Relaxed surfaces of La2LiSbO6 (P21/c)

Miller indices refer to the conventional cell with roughly a = 5.6 Å, b = 5.7 Å, c = 9.7 Å, beta = 125.1°. A slab's termination, or an adsorbate's site, needn't be the most stable one. Unless it was free, the lattice is the bulk crystal's, which may come from another functional.

A (011) slab (12 La, 6 Li, 36 O and 6 Sb atoms), relaxed in r2SCAN with the first 22 atoms held:
60
Lattice="5.6246 0 0 -0.0333 9.8268 0 0 0 29.6103" pbc="T T F"
Li 2.829 1.779 12.477
Li 0 6.692 12.477
O 4.548 2.828 13.263
La 2.881 4.914 13.435
O 3.339 0.007 13.564
O 3.905 7.103 13.722
O 1.223 7.999 13.678
O 0.51 5.097 13.81
La 0.085 0.304 13.857
O 1.606 2.501 14.098
Sb 0.017 3.452 14.805
Sb 2.812 8.365 14.805
O 4.052 4.403 15.512
O 5.148 1.807 15.801
La 5.573 6.6 15.754
O 4.402 8.732 15.932
O 1.719 9.628 15.889
O 2.319 6.897 16.047
La 2.777 1.99 16.176
O 1.11 4.076 16.347
Li 0.033 0.212 17.134
Li 2.829 5.125 17.134
Li 2.893 8.264 8.41
O 4.193 9.49 8.739
O 3.303 6.589 8.985
La 2.86 1.71 9.077
O 3.893 3.734 9.137
O 0.556 1.714 9.202
O 1.108 4.678 9.178
O 1.371 8.796 9.32
La -0.004 6.683 9.371
Sb 5.586 0.084 10.104
Sb 2.785 5.041 10.089
O 4.121 1.137 10.976
La 5.576 3.287 11.066
O 4.391 5.433 11.246
O 5.072 8.292 11.166
O 1.715 6.272 11.297
O 2.348 3.528 11.361
La 2.709 8.441 11.541
O 1.193 0.613 11.613
O 4.437 6.135 17.955
La 2.864 8.334 18.129
O 3.314 3.339 18.287
O 0.472 8.383 18.345
O 3.96 0.638 18.389
O 1.284 1.491 18.359
La 0.064 3.551 18.406
O 1.511 5.718 18.562
Sb 0.021 6.731 19.414
Sb 2.863 1.879 19.594
O 4.138 7.725 20.164
La 0.036 0.01 20.28
O 5.131 5.058 20.423
O 4.583 2.162 20.547
O 1.783 3.27 20.549
La 2.784 5.443 20.486
O 2.268 0.363 20.624
O 1.309 7.29 20.748
Li 0.061 3.449 21.273

A (100) slab (12 La, 6 Li, 36 O and 6 Sb atoms), relaxed in r2SCAN:
60
Lattice="5.7343 0 0 0 9.744 0 0 0 29.4593" pbc="T T F"
Li 2.719 4.734 8.369
O 0.961 4.218 8.525
O 1.798 8.865 8.753
La 2.535 1.548 9.134
O 3.894 3.543 9.103
La 0.317 6.699 9.127
O 0.179 1.519 9.322
O 4.644 8.511 9.268
O 2.788 6.283 9.387
Sb 5.677 3.359 9.951
Sb 2.939 8.125 10.123
O 5.534 5.153 10.829
O 3.025 0.232 10.956
O 1.611 2.971 11.076
La 5.535 0.058 11.249
O 1.256 7.761 11.212
La 3.144 4.843 11.397
O 4.655 2.654 11.566
O 3.955 7.442 11.687
Li 2.954 1.603 12.53
Li 5.714 6.536 12.491
O 1.148 0.666 13.209
O 1.717 5.489 13.253
La 0.277 3.277 13.458
La 2.629 8.194 13.522
O 4.152 0.36 13.58
O 4.492 5.176 13.623
O 2.729 3.037 14.023
O 0.173 7.926 14.045
Sb 0.008 0.047 14.709
Sb 2.875 4.887 14.751
O 5.596 1.897 15.436
O 3.04 6.751 15.414
O 1.625 9.501 15.837
O 1.285 4.573 15.879
La 5.496 6.484 15.937
La 3.144 1.657 16.002
O 4.584 9.188 16.206
O 4.015 4.268 16.25
Li 0.086 3.33 16.93
Li 2.847 8.142 16.968
O 1.088 7.235 17.772
O 1.788 2.279 17.893
La 0.277 0.091 18.062
La 2.667 4.876 18.21
O 4.123 6.916 18.248
O 4.478 1.963 18.384
O 0.158 4.702 18.504
O 2.667 9.524 18.63
Sb 0.071 6.553 19.337
Sb 2.81 1.575 19.508
O 3.046 3.415 20.137
O 5.655 8.394 20.072
O 1.777 6.167 20.191
La 5.402 3.386 20.325
La 3.184 7.979 20.332
O 1.027 1.391 20.356
O 4.665 5.813 20.706
O 3.828 0.715 20.935
Li 5.587 0.2 21.09

A (011) slab (12 La, 6 Li, 36 O and 6 Sb atoms), relaxed in r2SCAN with the first 20 atoms held:
60
Lattice="5.6246 0 0 -0.0333 9.8268 0 0 0 28.8241" pbc="T T F"
O 4.548 2.828 12.477
La 2.881 4.914 12.649
O 3.339 0.007 12.777
O 3.905 7.103 12.935
O 1.223 7.999 12.892
O 0.51 5.097 13.024
La 0.085 0.304 13.071
O 1.606 2.501 13.312
Sb 0.017 3.452 14.019
Sb 2.812 8.365 14.019
O 4.052 4.403 14.726
O 5.148 1.807 15.014
La 5.573 6.6 14.967
O 4.402 8.732 15.146
O 1.719 9.628 15.103
O 2.319 6.897 15.261
La 2.777 1.99 15.389
O 1.11 4.076 15.561
Li 0.033 0.212 16.347
Li 2.829 5.125 16.347
La 2.93 1.409 8.035
O 4.407 9.368 7.993
O 3.315 6.573 8.348
O 3.694 3.59 8.41
O 0.652 1.747 8.457
O 0.989 4.793 8.451
La 5.571 6.863 8.486
O 1.526 8.989 8.674
Sb 2.714 5.017 9.344
Sb 0.02 0.139 9.399
O 4.044 1.128 10.113
La 5.512 3.32 10.162
O 5.145 8.307 10.451
O 4.323 5.392 10.56
O 1.694 6.3 10.577
La 2.773 8.371 10.579
O 2.236 3.623 10.735
O 1.089 0.705 11
Li 2.77 1.797 11.532
Li 0.014 6.671 11.604
La 2.855 8.312 17.172
O 4.256 6.219 17.443
La 0.026 3.587 17.519
O 3.234 3.425 17.642
O 3.916 0.687 17.675
O 1.225 1.485 17.694
O 0.457 8.411 17.681
O 1.363 5.742 17.757
Sb 0.019 6.792 18.769
Sb 2.812 1.88 18.871
La 5.603 0.168 19.467
La 2.82 5.251 19.533
O 4.262 7.9 19.644
O 5.157 5.119 19.746
O 4.487 2.235 19.853
O 1.707 3.2 19.851
O 2.283 0.349 19.979
O 1.453 7.21 20.041
Li 2.704 8.465 20.429
Li 0.018 3.499 20.519

A (10-2) slab (12 La, 6 Li, 36 O and 6 Sb atoms), relaxed in r2SCAN:
60
Lattice="5.7343 0 0 0 9.7824 0 0 0 29.4051" pbc="T T F"
Li 2.754 1.46 8.314
O 5.426 4.555 8.61
O 3.098 9.492 8.659
O 1.142 1.924 9.034
La 3.218 5.092 9.147
O 1.705 6.932 9.162
La 5.447 9.77 9.237
O 4.111 2.201 9.398
O 4.483 7.248 9.518
Sb 5.73 3.238 9.975
Sb 2.85 8.193 10.099
O 1.637 4.162 10.692
O 1.256 9.132 10.86
O 4.594 4.419 11.183
La 0.299 6.419 11.176
La 2.603 1.637 11.29
O 3.989 9.395 11.251
O 0.127 1.982 11.548
O 2.747 6.88 11.637
Li 2.906 4.928 12.49
Li 0.022 9.762 12.483
O 3.02 2.934 13.235
O 5.592 7.796 13.177
O 1.752 0.446 13.617
La 5.485 3.282 13.56
O 1.126 5.286 13.572
La 3.138 8.196 13.57
O 4.117 5.555 14.029
O 4.503 0.709 14.056
Sb 2.877 1.638 14.742
Sb 0.01 6.506 14.664
O 1.636 7.435 15.349
O 1.25 2.589 15.376
O 3.993 2.858 15.833
La 2.617 4.862 15.845
O 4.619 7.698 15.788
La 0.271 9.73 15.835
O 2.725 0.348 16.228
O 0.153 5.211 16.17
Li 0.039 3.216 16.915
Li 2.889 8.164 16.922
O 5.614 1.265 17.768
O 2.994 6.162 17.857
La 5.47 6.507 18.115
La 3.167 1.725 18.23
O 1.727 3.725 18.222
O 1.121 8.532 18.154
O 4.123 8.795 18.545
O 4.504 3.982 18.713
Sb 5.717 9.734 19.306
Sb 2.863 4.906 19.43
O 1.615 0.896 19.887
O 1.244 5.943 20.007
O 4.573 1.212 20.243
La 2.58 8.157 20.168
La 0.351 3.053 20.258
O 4.009 6.22 20.371
O 0.231 8.434 20.747
O 2.558 3.589 20.795
Li 5.621 6.684 21.091

A (11-3) slab (16 La, 8 Li, 48 O and 8 Sb atoms), relaxed in r2SCAN:
80
Lattice="8.0323 0 0 0.1319 11.3384 0 0 0 27.1882" pbc="T T F"
O 0.256 4.191 7.993
O 3.98 4.88 8.335
O 7.787 6.881 8.261
O 0.272 1.077 8.378
La 6.036 5.275 8.995
La 1.985 5.505 9.021
O 6.143 2.709 9.211
Sb 0.082 2.825 9.31
O 6.247 9.105 9.298
O 1.995 8.056 9.393
Sb 8.06 8.347 9.419
Li 4.138 3.017 9.481
La 6.382 0.164 9.595
Li 4.155 8.406 9.64
La 2.009 0.278 9.701
O 2.054 2.783 9.777
O 0.478 10.091 10.267
O 4.253 0.978 10.367
O 7.832 4.309 10.647
O 4.734 6.856 10.615
O 7.929 1.573 10.964
O 4.456 4.015 11.134
O 7.87 7.495 11.145
O 3.817 9.724 11.063
O 2.268 5.717 11.547
La 2.019 8.326 12.032
Sb 4.105 0.043 12.13
Li 0.112 5.677 12.052
Sb 4.174 5.687 12.119
O 6.172 10.934 12.076
O 2.181 0.531 12.154
La 2.264 3.038 12.227
La 6.366 3.016 12.216
La 5.922 8.46 12.151
Li 0.089 0.107 12.39
O 6.071 5.644 12.722
O 4.484 1.682 13.158
O 3.846 7.312 13.232
O 0.357 3.944 13.411
O 0.755 9.717 13.494
O 3.65 4.546 13.694
O 4.048 10.318 13.777
O 7.821 1.242 14.03
O 0.558 6.95 13.956
O 6.366 8.619 14.467
Li 4.183 2.817 14.798
O 2.091 2.393 15.034
La 6.515 5.802 15.037
La 2.14 11.224 14.961
La 6.07 11.246 14.972
Sb 0.168 2.881 15.059
O 6.265 3.328 15.113
Sb 0.231 8.576 15.069
Li 4.292 8.586 15.136
La 2.385 5.937 15.156
O 2.136 8.546 15.641
O 4.566 6.767 16.043
O 0.587 4.539 16.126
O 7.98 10.248 16.054
O 4.376 1.351 16.225
O 4.604 9.954 16.542
O 7.703 7.407 16.573
O 8.052 1.945 16.822
O 3.926 4.172 16.922
O 2.219 0.141 17.411
La 2.263 2.646 17.487
Li 0.249 5.856 17.548
La 5.923 2.76 17.594
Li 0.267 11.245 17.707
Sb 4.376 5.915 17.769
O 2.409 6.206 17.795
Sb 4.19 0.099 17.878
O 6.19 5.157 17.89
O 6.162 0.215 17.978
La 2.419 8.757 18.168
La 6.4 8.987 18.193
O 4.001 1.846 18.81
O 4.65 7.381 18.927
O 0.424 9.382 18.854
O 4.148 10.071 19.196
